Relaxed structures from a DFT study of Al substituting for Co at the coincidence interface of B20 CoSi(001) with O-terminated α-quartz SiO2(0001)

They can include metastable forms and reference structures, such as a clean host or a free molecule. Learned potentials proposed many of the starting structures, and made any amorphous part.

A periodic cell (AlCo80O84Si116, net moment 16.3 μB), relaxed in r2SCAN with the first 53 atoms held:
281
Lattice="8.7644 0 0 -4.3822 17.5288 0 0.4487 0.4788 22.386" pbc="T T T"
Si 4.961 2.106 0.055
Si 5.24 7.024 0.192
Co 1.742 8.999 0.379
Si 0.798 11.449 0.407
Si 0.875 2.585 0.453
Si -3.545 15.672 0.505
Si 0.904 15.664 0.513
Co 1.72 0.313 0.612
Co 6.08 4.742 0.554
Co 1.71 4.808 0.555
Si 0.775 6.864 0.585
Co 6.117 9.206 0.722
Co 1.696 13.531 0.729
Co 6.09 0.322 0.773
Co -2.66 13.545 0.801
Si -0.496 4.602 1.247
Si 8.269 0.207 1.279
Si -0.508 8.976 1.32
Si 3.877 13.313 1.329
Si 3.868 0.141 1.441
Co 3.057 2.437 1.383
Si 3.843 4.599 1.356
Co -1.408 6.84 1.446
Co 3.075 6.915 1.446
Si 3.875 9.056 1.356
Co -1.292 11.284 1.366
Si -0.504 13.457 1.439
Co 7.423 2.461 1.516
Co 2.893 11.208 1.535
Co -1.381 15.606 1.588
Co 3.031 15.618 1.562
Si 5.923 9.866 20.24
Si 1.779 1.91 20.289
Si 1.935 6.838 20.293
Si 1.665 12.05 20.29
Si -2.712 14.77 20.303
Si 1.408 17.558 20.334
Si 5.902 5.007 20.362
O 5.599 11.293 20.96
O 2.257 5.487 21.055
O 2.32 0.68 21.152
O 5.605 1.396 21.216
O 0.958 2.953 21.24
O -2.026 13.551 21.185
O 5.63 6.295 21.336
O 5.339 15.816 21.296
O 1.158 16.252 21.252
O 1.503 8 21.426
O 6.083 8.739 21.401
O 1.635 10.843 21.438
O 1.351 13.187 21.415
O 6.093 3.86 21.544
Si -2.283 12.115 22.076
Co 0.821 1.561 2.704
Si 1.707 3.796 2.694
Si 6.047 3.773 2.7
Co 0.817 5.929 2.728
Co 5.175 5.915 2.7
Si 6.03 8.149 2.738
Si 1.689 8.172 2.701
Co 0.771 10.276 2.663
Co 5.195 1.577 2.761
Co 5.177 10.335 2.784
Si -2.733 12.516 2.773
Si 1.657 12.563 2.791
Co 0.792 14.719 2.847
Co 5.15 14.7 2.799
Si -2.715 16.949 2.79
Si 1.698 16.942 2.817
Si -1.331 5.945 3.529
Si 3.05 5.966 3.549
Si -1.365 10.353 3.529
Si 3.047 1.595 3.571
Si 7.451 1.594 3.595
Co -0.404 3.714 3.626
Co 3.944 3.704 3.632
Co -0.433 8.11 3.627
Co 3.931 8.107 3.636
Si 3.039 10.347 3.58
Si -1.355 14.739 3.648
Si 3.043 14.743 3.63
Co -0.451 12.471 3.665
Co 3.913 12.483 3.702
Co -0.432 16.886 3.717
Co 3.951 16.889 3.693
Co 1.738 0.286 4.948
Co 1.738 4.631 4.888
Co 6.131 4.633 4.875
Si 0.868 6.772 4.941
Si 5.247 6.772 4.916
Co 6.096 9.024 4.884
Co 1.722 9.053 4.878
Co -2.673 13.418 4.936
Co 1.739 13.398 4.941
Co 6.139 0.282 4.954
Si 0.879 2.404 4.981
Si 5.262 2.402 4.998
Si 0.839 11.17 4.972
Si 5.244 11.174 4.985
Si -3.536 15.562 5.031
Si 0.865 15.572 5.043
Co -1.371 6.838 5.747
Si -0.538 8.999 5.745
Si -0.489 4.592 5.759
Si 3.875 4.599 5.75
Co 2.994 6.839 5.796
Si 3.859 8.966 5.773
Co -1.392 11.219 5.828
Si -0.525 13.36 5.811
Si 3.87 13.373 5.829
Si 3.874 0.221 5.866
Si 8.251 0.206 5.863
Co 3.031 2.434 5.855
Co 7.416 2.46 5.889
Co 2.948 11.24 5.858
Co -1.396 15.63 5.864
Co 2.995 15.622 5.873
Co 5.195 5.953 7.037
Co 0.796 1.538 7.14
Si 1.682 3.749 7.144
Si 6.107 3.826 7.133
Co 0.822 5.895 7.093
Si 6.059 8.165 7.097
Co 0.828 10.245 7.064
Co 5.138 10.292 7.095
Co 0.817 14.662 7.112
Co 5.261 1.507 7.165
Si 1.702 8.129 7.153
Si -2.728 12.536 7.194
Co 5.146 14.705 7.192
Si -2.707 16.907 7.239
Si 1.705 16.91 7.344
Si 1.637 12.481 7.386
Si 3.061 5.974 7.95
Si -1.287 6.075 7.877
Co -0.437 8.14 7.933
Si -1.353 14.649 7.891
Si 2.926 14.611 7.934
Co 3.944 3.801 7.954
Si 3.003 10.302 7.961
Si -1.249 10.416 8.022
Co -0.549 12.544 8.019
Co 3.905 12.462 7.999
Si 7.436 1.46 8.109
Si 3.21 1.591 8.079
Co 3.902 8.085 8.053
Co -0.429 16.816 8.143
Co -0.441 3.632 8.168
Co 3.912 16.886 8.177
Co 1.77 0.372 9.235
Co 6.24 4.884 9.184
Co 6.137 9.079 9.168
Co 1.747 4.676 9.282
Co -2.742 13.368 9.348
Si 1.072 2.455 9.403
Al 5.651 2.766 9.387
Si 0.85 6.871 9.447
Si 5.307 6.874 9.35
Co 1.758 8.944 9.366
Co 1.689 15.818 9.431
Co 0.703 11.131 9.487
Si 5.248 11.127 9.459
Co 1.882 13.269 9.666
Si -2.721 15.696 9.711
Co 5.434 0.615 9.831
Co 3.981 14.947 9.831
Si 4.116 4.749 10.017
Si -0.509 9.153 10.023
Co 2.977 11.048 10.033
Co -0.552 14.895 9.956
Si -0.49 4.92 10.121
Co -1.31 7.068 10.126
Co 3.233 2.571 10.172
Si 4.033 9.05 10.171
Co 2.982 6.701 10.27
Si 3.134 17.259 10.293
Si -0.888 12.561 10.375
Si -0.915 17.231 10.522
Si 4.079 12.86 10.645
Si 1.585 14.68 11.338
Si 1.913 5.089 11.435
Si 1.639 10.023 11.453
O 4.036 8.044 11.583
Si 5.393 1.596 11.659
O 3.858 17.709 11.719
O 0.153 4.913 11.835
O 7.13 6.841 12.009
O -1.226 12.162 11.956
O 4.092 2.425 12.229
O 0.146 9.973 12.212
O 0.131 14.856 12.151
O -1.247 17.043 12.169
O 4.347 12.799 12.273
O 2.589 14.744 12.643
O 6.559 1.876 12.765
O 2.467 4.405 12.808
O 2.457 9.628 12.834
Si -0.702 5.97 12.92
Si 7.905 0.982 13.092
Si 3.612 8.54 13.097
Si -0.573 11.169 13.054
Si -0.507 15.987 13.15
Si 3.576 3.413 13.434
Si 3.661 13.764 13.364
O 0.36 1.92 13.603
O 0.491 6.772 13.657
O 4.85 9.235 13.822
O 0.499 12.025 13.904
O 0.622 16.844 13.924
O 7.335 4.98 13.969
O 3.038 7.323 13.995
O -1.599 10.422 14.027
O 4.788 14.696 14.017
O 4.776 4.261 14.055
O -1.428 15.22 14.211
O 3.131 17.506 14.291
O 2.871 2.416 14.467
O 2.959 12.842 14.482
Si 1.642 6.994 14.767
Si 6.036 9.619 14.833
Si 1.364 2.003 14.893
Si 6.114 4.549 14.928
Si -2.702 14.61 14.986
Si 1.77 17.064 15.045
Si 1.597 12.222 15.071
O 1.418 0.534 15.529
O 6.582 8.256 15.522
O -2.437 13.09 15.473
O 1.818 5.635 15.609
O 6.508 3.193 15.701
O 1.24 8.227 15.732
O 1.946 10.794 15.724
O 2.064 15.677 15.804
O 5.665 0.706 16.048
O 0.927 3.136 15.954
O 5.811 5.747 15.966
O 5.511 10.611 15.996
O 1.025 13.259 16.18
O -3.022 15.497 16.284
Si 6.1 7.185 16.644
Si 1.48 9.548 16.631
Si 5.865 12.053 16.635
Si 1.387 4.508 16.689
Si 6.003 2.109 16.796
Si -3.044 17.032 16.765
Si 1.471 14.644 16.901
O 4.72 7.691 17.315
O 0.1 9.953 17.369
O 4.516 12.565 17.352
O 4.693 2.686 17.526
O 0.075 4.97 17.498
O 0.172 15.32 17.562
O 4.327 17.231 17.551
O -1.712 17.256 17.645
O 2.671 4.344 17.651
O 2.635 9.276 17.715
O -1.681 11.903 17.697
O 7.254 7.051 17.768
O 7.194 1.873 17.854
O 2.63 14.335 17.985
Si 3.823 8.454 18.419
Si -0.621 10.927 18.434
Si 3.782 3.567 18.533
Si -0.666 16.358 18.485
Si 8.16 0.81 18.601
Si -0.543 6.013 18.558
Si 3.787 13.358 18.551
O 0.704 1.562 19.126
O 0.352 17.435 19.123
O 4.741 9.519 19.221
O 0.479 11.829 19.215
O 4.754 4.629 19.309
O 0.657 6.799 19.275
O 4.913 14.192 19.327
O 3.207 7.396 19.453
O -1.422 9.994 19.485
O 3.06 12.277 19.528
O -1.496 15.438 19.507
O 3.057 2.628 19.592
O 7.312 5.197 19.622
O 2.916 17.592 19.743

A periodic cell (AlCo80O84Si116, net moment 22.8 μB), relaxed in r2SCAN with the first 53 atoms held:
281
Lattice="8.7644 0 0 -4.3822 17.5288 0 0.4487 0.4788 22.386" pbc="T T T"
Si 4.961 2.106 0.055
Si 5.24 7.024 0.192
Co 1.742 8.999 0.379
Si 0.798 11.449 0.407
Si 0.875 2.585 0.453
Si -3.545 15.672 0.505
Si 0.904 15.664 0.513
Co 1.72 0.313 0.612
Co 6.08 4.742 0.554
Co 1.71 4.808 0.555
Si 0.775 6.864 0.585
Co 6.117 9.206 0.722
Co 1.696 13.531 0.729
Co 6.09 0.322 0.773
Co -2.66 13.545 0.801
Si -0.496 4.602 1.247
Si 8.269 0.207 1.279
Si -0.508 8.976 1.32
Si 3.877 13.313 1.329
Si 3.868 0.141 1.441
Co 3.057 2.437 1.383
Si 3.843 4.599 1.356
Co -1.408 6.84 1.446
Co 3.075 6.915 1.446
Si 3.875 9.056 1.356
Co -1.292 11.284 1.366
Si -0.504 13.457 1.439
Co 7.423 2.461 1.516
Co 2.893 11.208 1.535
Co -1.381 15.606 1.588
Co 3.031 15.618 1.562
Si 5.923 9.866 20.24
Si 1.779 1.91 20.289
Si 1.935 6.838 20.293
Si 1.665 12.05 20.29
Si -2.712 14.77 20.303
Si 1.408 17.558 20.334
Si 5.902 5.007 20.362
O 5.599 11.293 20.96
O 2.257 5.487 21.055
O 2.32 0.68 21.152
O 5.605 1.396 21.216
O 0.958 2.953 21.24
O -2.026 13.551 21.185
O 5.63 6.295 21.336
O 5.339 15.816 21.296
O 1.158 16.252 21.252
O 1.503 8 21.426
O 6.083 8.739 21.401
O 1.635 10.843 21.438
O 1.351 13.187 21.415
O 6.093 3.86 21.544
Si -2.283 12.115 22.076
Co 0.807 1.556 2.702
Si 1.7 3.796 2.689
Si 6.031 3.771 2.677
Co 0.81 5.924 2.727
Co 5.171 5.918 2.702
Si 1.689 8.173 2.699
Si 6.03 8.153 2.739
Co 0.775 10.279 2.665
Co 5.182 1.574 2.756
Co 5.178 10.34 2.784
Si -2.735 12.517 2.774
Si 1.658 12.561 2.793
Co 5.143 14.706 2.803
Si -2.727 16.945 2.789
Si 1.684 16.934 2.806
Co 0.787 14.712 2.851
Si -1.334 5.961 3.525
Si 3.044 5.97 3.547
Si -1.363 10.349 3.528
Si 3.033 1.588 3.558
Si 7.429 1.593 3.579
Co -0.422 3.709 3.634
Co 3.933 3.713 3.614
Co -0.43 8.111 3.619
Co 3.929 8.105 3.635
Si 3.039 10.344 3.579
Si -1.364 14.735 3.645
Si 3.031 14.738 3.63
Co -0.447 12.469 3.673
Co 3.906 12.486 3.709
Co -0.437 16.881 3.706
Co 3.924 16.887 3.718
Co 6.128 4.637 4.839
Co 1.704 0.287 4.944
Co 6.117 0.291 4.946
Co 1.734 4.633 4.876
Si 0.862 6.769 4.946
Si 5.241 6.77 4.921
Co 1.73 9.041 4.883
Co 6.096 9.022 4.889
Co -2.678 13.419 4.943
Si 0.85 2.399 4.978
Si 5.236 2.425 4.968
Si 0.842 11.156 4.973
Si 5.247 11.171 4.982
Co 1.734 13.408 4.965
Si -3.556 15.563 5.032
Si 0.839 15.565 5.049
Si -0.506 4.609 5.74
Si 3.872 4.584 5.749
Si -0.53 8.983 5.741
Si 3.843 0.21 5.837
Co 3.003 2.427 5.814
Co 7.345 2.478 5.826
Co -1.378 6.824 5.755
Co 3.004 6.817 5.801
Si 3.865 8.957 5.771
Co -1.382 11.213 5.837
Si -0.519 13.359 5.803
Si 3.867 13.376 5.837
Si 8.209 0.243 5.882
Co 2.95 11.241 5.858
Co -1.416 15.638 5.853
Co 2.951 15.646 5.888
Co 5.198 1.519 7.087
Si 1.702 3.762 7.111
Co 0.836 5.893 7.094
Co 5.217 5.902 7.051
Si 6.079 8.164 7.086
Co 0.842 10.224 7.072
Co 5.149 10.29 7.095
Co 0.758 1.558 7.151
Si 1.713 8.101 7.156
Si -2.732 12.525 7.185
Co 0.812 14.673 7.162
Co 5.124 14.722 7.202
Si -2.771 16.92 7.244
Si 6.092 3.791 7.27
Si 1.655 12.472 7.394
Si 1.662 16.953 7.358
Si -1.406 14.639 7.82
Co 3.929 3.707 7.925
Si 7.388 5.949 7.896
Co -0.422 8.097 7.918
Si 3.016 10.291 7.95
Si 3.126 1.551 7.963
Co -0.448 3.752 7.951
Si 3.081 5.919 7.954
Co 3.914 8.08 8.026
Si -1.23 10.4 8.009
Co 3.92 12.469 8.005
Co -0.535 12.569 8.02
Si 2.946 14.666 7.961
Si 7.356 1.664 8.123
Co -0.481 16.781 8.207
Co 3.838 16.989 8.191
Si 5.362 6.844 9.22
Co 6.176 9.065 9.165
Co 1.781 0.373 9.259
Co 1.765 4.61 9.345
Co -2.722 13.365 9.347
Si 1.054 2.463 9.357
Si 0.899 6.817 9.45
Co 1.784 8.926 9.365
Co 0.692 11.113 9.495
Si 5.254 11.108 9.451
Co 1.698 15.893 9.505
Co 5.762 0.714 9.593
Co 1.954 13.323 9.618
Co 6.33 3.269 9.665
Si -2.602 15.699 9.655
Co -0.294 14.513 9.767
Co 4.065 15.001 9.827
Si 4.132 4.543 9.918
Si -0.511 4.732 9.884
Co -1.301 6.931 10.005
Si -0.482 9.098 9.999
Co 2.992 11.057 10.002
Co 3.305 2.4 10.122
Co 3.084 6.663 10.208
Si 4.059 9.029 10.158
Si -1.015 12.33 10.379
Si 3.293 17.226 10.377
Si -0.682 17.561 10.427
Si 4.095 12.877 10.619
Al 6.169 5.224 11.087
Si 1.626 14.669 11.344
Si 5.768 2.049 11.376
Si 1.63 10.065 11.443
Si 1.958 5.144 11.501
O 4.082 8.067 11.596
O 3.96 17.633 11.821
O -1.293 12.054 11.986
O -1.008 17.027 11.975
O 4.28 2.385 12.098
O 4.384 12.827 12.247
O 0.191 14.766 12.176
O 0.492 5.18 12.263
O 6.867 6.315 12.279
O 0.198 9.946 12.289
O 2.66 14.785 12.611
O 6.719 1.929 12.716
O 2.794 4.434 12.705
O 2.555 9.774 12.784
Si 7.983 1.002 13.133
Si 3.565 8.564 13.082
Si -0.606 11.099 13.099
Si -0.433 15.98 13.072
Si -0.621 5.9 13.191
Si 3.785 3.346 13.329
Si 3.674 13.763 13.349
O 0.48 1.912 13.595
O 2.798 7.354 13.838
O 5.03 4.169 13.941
O 0.141 7.112 13.928
O 0.66 16.794 13.93
O 4.773 9.105 13.968
O -1.661 10.311 14.001
O 0.394 11.991 13.995
O 4.759 14.677 14.076
O -1.489 15.29 14.07
O 7.592 4.837 14.271
O 3.006 2.41 14.372
O 2.894 12.827 14.394
O 3.147 17.591 14.364
Si 1.51 7.109 14.803
Si 1.506 2.02 14.856
Si 5.995 9.581 14.893
Si 6.211 4.476 15.019
Si -2.671 14.644 14.958
Si 1.565 12.242 15.077
Si 1.781 17.072 15.059
O 1.535 0.564 15.525
O 1.719 5.69 15.539
O -2.384 13.128 15.468
O 6.576 8.256 15.615
O 6.507 3.133 15.826
O 1.983 10.852 15.772
O 2.114 15.693 15.821
O 1.067 3.149 15.921
O 1.344 8.29 15.865
O 5.77 5.723 15.954
O 5.513 10.654 15.999
O 5.609 0.665 16.089
O 1.031 13.301 16.178
O -2.94 15.539 16.262
Si 5.872 12.102 16.625
Si 1.407 4.55 16.653
Si 6.061 7.147 16.677
Si 1.514 9.638 16.711
Si -3.007 17.069 16.756
Si 5.948 2.043 16.873
Si 1.481 14.678 16.909
O 4.667 7.671 17.314
O 4.509 12.626 17.315
O 0.099 10.022 17.382
O 4.628 2.655 17.549
O 0.089 4.942 17.496
O 0.171 15.358 17.546
O 4.338 17.26 17.506
O 2.708 4.443 17.611
O -1.707 11.943 17.723
O -1.722 17.291 17.7
O 7.209 6.985 17.802
O 2.643 9.377 17.821
O 7.123 1.817 17.946
O 2.613 14.356 18.017
Si 3.815 8.464 18.435
Si 3.758 3.607 18.522
Si -0.64 10.971 18.453
Si 3.779 13.37 18.548
Si -0.668 16.37 18.495
Si 8.157 0.773 18.62
Si -0.539 5.974 18.569
O 0.691 1.54 19.145
O 0.353 17.448 19.128
O 4.769 9.508 19.21
O 0.461 11.869 19.232
O 4.763 4.641 19.296
O 0.658 6.784 19.269
O 4.91 14.19 19.333
O 3.205 7.402 19.462
O -1.418 10.012 19.494
O 3.057 12.271 19.512
O -1.488 15.43 19.509
O 3.009 2.686 19.58
O 7.331 5.16 19.645
O 2.928 17.529 19.76

A periodic cell (AlCo80O84Si116, net moment 16 μB), relaxed in r2SCAN with the first 53 atoms held:
281
Lattice="8.7644 0 0 -4.3822 17.5288 0 0.4487 0.4788 22.386" pbc="T T T"
Si 4.961 2.106 0.055
Si 5.24 7.024 0.192
Co 1.742 8.999 0.379
Si 0.798 11.449 0.407
Si 0.875 2.585 0.453
Si -3.545 15.672 0.505
Si 0.904 15.664 0.513
Co 1.72 0.313 0.612
Co 6.08 4.742 0.554
Co 1.71 4.808 0.555
Si 0.775 6.864 0.585
Co 6.117 9.206 0.722
Co 1.696 13.531 0.729
Co 6.09 0.322 0.773
Co -2.66 13.545 0.801
Si -0.496 4.602 1.247
Si 8.269 0.207 1.279
Si -0.508 8.976 1.32
Si 3.877 13.313 1.329
Si 3.868 0.141 1.441
Co 3.057 2.437 1.383
Si 3.843 4.599 1.356
Co -1.408 6.84 1.446
Co 3.075 6.915 1.446
Si 3.875 9.056 1.356
Co -1.292 11.284 1.366
Si -0.504 13.457 1.439
Co 7.423 2.461 1.516
Co 2.893 11.208 1.535
Co -1.381 15.606 1.588
Co 3.031 15.618 1.562
Si 5.923 9.866 20.24
Si 1.779 1.91 20.289
Si 1.935 6.838 20.293
Si 1.665 12.05 20.29
Si -2.712 14.77 20.303
Si 1.408 17.558 20.334
Si 5.902 5.007 20.362
O 5.599 11.293 20.96
O 2.257 5.487 21.055
O 2.32 0.68 21.152
O 5.605 1.396 21.216
O 0.958 2.953 21.24
O -2.026 13.551 21.185
O 5.63 6.295 21.336
O 5.339 15.816 21.296
O 1.158 16.252 21.252
O 1.503 8 21.426
O 6.083 8.739 21.401
O 1.635 10.843 21.438
O 1.351 13.187 21.415
O 6.093 3.86 21.544
Si -2.283 12.115 22.076
Co 0.818 1.572 2.692
Co 5.177 1.582 2.735
Si 1.699 3.802 2.689
Si 6.031 3.776 2.678
Co 0.801 5.93 2.729
Co 5.168 5.92 2.712
Si 1.684 8.176 2.705
Si 6.023 8.154 2.745
Co 0.764 10.278 2.672
Co 5.171 10.337 2.795
Si -2.739 12.516 2.779
Si 1.649 12.559 2.799
Co 5.144 14.699 2.802
Si -2.725 16.948 2.782
Si 1.684 16.933 2.804
Co 0.784 14.712 2.853
Si -1.344 5.964 3.534
Si 3.039 5.976 3.55
Si -1.374 10.358 3.542
Si 3.031 1.593 3.559
Si 7.439 1.581 3.559
Co -0.425 3.717 3.637
Co 3.925 3.721 3.612
Co -0.444 8.113 3.636
Co 3.923 8.108 3.646
Si 3.029 10.346 3.586
Si 3.03 14.737 3.633
Co -0.462 12.476 3.683
Co 3.902 12.483 3.71
Si -1.367 14.737 3.652
Co -0.438 16.878 3.709
Co 3.938 16.883 3.675
Co 1.707 0.282 4.939
Co 6.115 0.299 4.923
Si 5.231 2.421 4.929
Co 1.731 4.647 4.876
Co 6.121 4.628 4.851
Si 5.231 6.771 4.942
Co 6.084 9.027 4.902
Co 1.706 9.056 4.889
Co -2.683 13.421 4.948
Si 0.868 2.409 4.965
Si 0.852 6.78 4.951
Si 0.815 11.168 4.988
Si 5.237 11.18 5
Co 1.709 13.398 4.96
Si -3.554 15.564 5.024
Si 0.832 15.553 5.061
Si -0.511 4.625 5.744
Si 3.823 0.228 5.828
Si 8.231 0.201 5.83
Co 3.002 2.448 5.834
Co 7.362 2.474 5.807
Si 3.863 4.591 5.752
Co -1.4 6.833 5.778
Co 2.988 6.836 5.805
Si -0.559 8.993 5.767
Si 3.846 8.968 5.784
Si -0.539 13.387 5.843
Si 3.849 13.378 5.834
Co -1.405 11.243 5.874
Co 2.931 11.24 5.864
Co -1.405 15.637 5.882
Co 2.965 15.612 5.877
Co 5.198 1.537 7.026
Co 0.716 1.551 7.112
Si 1.684 3.76 7.126
Co 0.824 5.916 7.094
Co 5.177 5.901 7.075
Si 6.036 8.148 7.119
Co 0.799 10.239 7.088
Co 5.12 10.298 7.115
Si 6.068 3.744 7.201
Si 1.674 8.123 7.162
Si -2.753 12.568 7.223
Co 0.784 14.703 7.228
Co 5.131 14.74 7.172
Si -2.757 16.951 7.222
Si 1.66 16.975 7.193
Si 1.611 12.493 7.343
Co -0.441 3.78 7.92
Si 3.026 5.961 7.942
Si 7.451 6.003 7.941
Si -1.439 14.738 7.944
Si 7.316 1.56 7.988
Co 3.926 3.74 7.965
Co -0.472 8.109 7.956
Si 2.972 10.296 7.963
Si -1.279 10.415 8.037
Co 3.867 12.472 8.004
Si 2.975 14.648 7.974
Si 3.187 1.604 8.053
Co 3.883 8.082 8.059
Co -0.555 12.61 8.079
Co -0.472 16.877 8.176
Co 3.824 16.922 8.25
Co 1.679 0.447 9.236
Co 6.165 4.729 9.228
Co 6.1 9.072 9.184
Co 1.721 4.642 9.3
Si 5.304 6.829 9.343
Si 0.806 6.811 9.45
Co 1.713 8.936 9.381
Co -2.838 13.45 9.387
Co 5.281 1.083 9.549
Si 0.779 2.53 9.48
Co 0.591 11.113 9.52
Si 5.182 11.137 9.464
Si -3.124 15.774 9.538
Co 1.795 13.301 9.554
Al 1.578 16.308 9.58
Co -0.264 14.514 9.831
Co 7.27 2.659 9.895
Si 4.043 4.75 9.93
Si -0.551 9.105 10.036
Co 2.909 11.07 10.016
Co 3.577 15.012 10.034
Si 8.269 0.6 10.22
Co 3.073 2.517 10.216
Si -0.51 4.732 10.203
Co 2.966 6.717 10.235
Co -1.339 6.993 10.15
Si 3.988 9.051 10.166
Si -1.117 12.42 10.434
Si -0.904 17.649 10.474
Si 4.006 12.901 10.654
Si 5.773 2.181 11.417
Si 1.896 5.159 11.444
Si 1.772 14.509 11.412
Si 1.632 10.027 11.473
O 4.022 8.068 11.587
O 3.92 17.705 11.825
O 0.215 4.97 11.918
O 0.239 14.985 11.913
O 4.323 2.858 11.987
O 7.115 6.803 12.028
O -1.152 17.09 12.023
O -1.301 12.111 12.054
O 0.168 9.972 12.27
O 4.314 12.693 12.273
O 2.551 4.573 12.814
O 2.508 9.701 12.839
O 6.498 1.825 12.855
O 2.428 14.433 12.901
Si -0.683 5.995 12.964
Si -0.451 16.007 13.008
Si 3.644 8.594 13.104
Si -0.536 11.162 13.123
Si 7.88 1.005 13.159
Si 3.666 3.528 13.337
Si 3.692 13.586 13.458
O 0.318 1.981 13.647
O 0.487 6.847 13.686
O 4.922 9.264 13.791
O 0.575 12.055 13.89
O 0.631 16.772 13.912
O 7.37 5.008 14.027
O 3.046 7.41 14.029
O 4.791 14.612 13.996
O -1.432 15.157 13.96
O 4.792 4.307 14.147
O 2.911 2.382 14.174
O -1.5 10.414 14.154
O 3.145 17.497 14.343
O 3.11 12.643 14.62
Si 1.454 2.038 14.81
Si 1.655 7.027 14.784
Si 6.06 9.629 14.867
Si -2.639 14.606 14.888
Si 6.153 4.559 14.984
Si 1.754 17.057 15.041
Si 1.642 12.179 15.107
O 1.535 0.582 15.479
O -2.376 13.109 15.463
O 1.868 5.657 15.592
O 6.569 8.257 15.559
O 6.548 3.186 15.724
O 1.214 8.19 15.808
O 1.881 10.738 15.757
O 2.066 15.695 15.837
O 1.109 3.156 15.918
O 5.614 0.712 16.018
O 5.848 5.737 16.041
O 5.499 10.64 15.997
O -2.904 15.558 16.149
O 1.071 13.257 16.174
Si 5.882 12.083 16.622
Si 1.442 4.541 16.68
Si 6.106 7.189 16.687
Si 1.446 9.513 16.69
Si -2.982 17.068 16.699
Si 5.997 2.093 16.787
Si 1.479 14.645 16.912
O 4.715 7.69 17.337
O 4.538 12.607 17.341
O 0.07 9.92 17.419
O 4.692 2.695 17.517
O 0.096 4.974 17.464
O 4.382 17.241 17.491
O 0.166 15.298 17.571
O -1.687 17.266 17.636
O 2.697 4.406 17.68
O -1.676 11.912 17.697
O 7.187 1.825 17.837
O 7.266 7.067 17.805
O 2.618 9.273 17.763
O 2.629 14.342 18.007
Si 3.821 8.454 18.44
Si 3.788 3.574 18.532
Si -0.629 10.937 18.451
Si -0.663 16.354 18.482
Si 8.174 0.776 18.575
Si -0.532 5.997 18.551
Si 3.789 13.36 18.553
O 0.696 1.544 19.136
O 0.351 17.432 19.126
O 4.744 9.527 19.22
O 0.478 11.841 19.215
O 4.758 4.625 19.317
O 0.67 6.783 19.266
O 4.909 14.191 19.339
O 3.222 7.396 19.48
O -1.418 10.009 19.51
O 3.06 12.268 19.52
O -1.503 15.443 19.504
O 3.049 2.628 19.577
O 7.315 5.181 19.612
O 2.913 17.562 19.715
